Relaxed surfaces of Ti8C3N5 (R-3m)

Miller indices refer to the conventional cell with roughly a = 6.0 Å, c = 14.8 Å. A slab's termination, or an adsorbate's site, needn't be the most stable one. Unless it was free, the lattice is the bulk crystal's, which may come from another functional.

A (01-12) slab (9 C, 15 N and 24 Ti atoms), relaxed in r2SCAN with the first 16 atoms held:
48
Lattice="6.0288 0 0 0 6.0395 0 0 0 25.3826" pbc="T T F"
Ti 0 0.008 11.618
Ti 3.014 0.023 11.617
N 1.507 1.537 11.619
N 4.522 1.537 11.619
Ti 0 3.05 11.622
Ti 3.014 3.065 11.621
C 1.507 4.556 11.619
C 4.522 4.556 11.619
Ti 1.499 4.551 13.739
Ti 4.53 4.551 13.739
N 0 0.032 13.753
N 3.014 0.032 13.753
Ti 1.499 1.552 13.766
Ti 4.53 1.552 13.766
C 0 3.052 13.753
N 3.014 3.052 13.753
C 1.503 1.536 7.307
C 4.526 1.536 7.307
N 1.503 4.548 7.346
N 4.525 4.548 7.346
Ti 3.014 0.016 7.426
Ti 0 0.027 7.467
Ti 0 3.039 7.463
Ti 3.014 3.039 7.467
N 0 0.028 9.474
C 3.014 0.025 9.466
Ti 1.522 1.518 9.495
Ti 4.507 1.518 9.495
N 0 3.04 9.452
N 3.014 3.039 9.474
Ti 1.52 4.567 9.506
Ti 4.508 4.567 9.506
Ti 0 0.066 15.875
Ti 3.014 0.054 15.861
C 1.508 1.544 15.901
C 4.521 1.544 15.901
Ti 0 3.039 15.868
Ti 3.014 3.023 15.876
N 1.509 4.567 15.915
N 4.519 4.567 15.915
Ti 1.508 1.544 17.927
Ti 4.521 1.544 17.927
Ti 1.514 4.572 17.897
Ti 4.514 4.572 17.897
N 0 0.024 18.024
N 3.014 3.069 18.023
C 3.014 0.026 18.091
N 0 3.065 18.055
